Relaxed crystal structures

Ga4Bi3As (I-42m), relaxed in r2SCAN+rVV10:
{"group": "I-42m", "cell": {"a": 6.149, "c": 12.272}, "sites": [["Ga", "8i", 0.2314, 0.2314, 0.3814], ["Bi", "2a", 0, 0, 0], ["Bi", "4d", 0, 0.5, 0.25], ["As", "2b", 0, 0, 0.5]]}

In4Sb3As (I-42m), relaxed in r2SCAN+rVV10:
{"group": "I-42m", "cell": {"a": 6.414, "c": 12.81}, "sites": [["In", "8i", 0.2384, 0.2384, 0.3793], ["Sb", "2a", 0, 0, 0], ["Sb", "4d", 0, 0.5, 0.25], ["As", "2b", 0, 0, 0.5]]}

Al4Bi3As (I-42m), relaxed in r2SCAN+rVV10:
{"group": "I-42m", "cell": {"a": 6.168, "c": 12.308}, "sites": [["Al", "8i", 0.2316, 0.2316, 0.3815], ["Bi", "2a", 0, 0, 0], ["Bi", "4d", 0, 0.5, 0.25], ["As", "2b", 0, 0, 0.5]]}
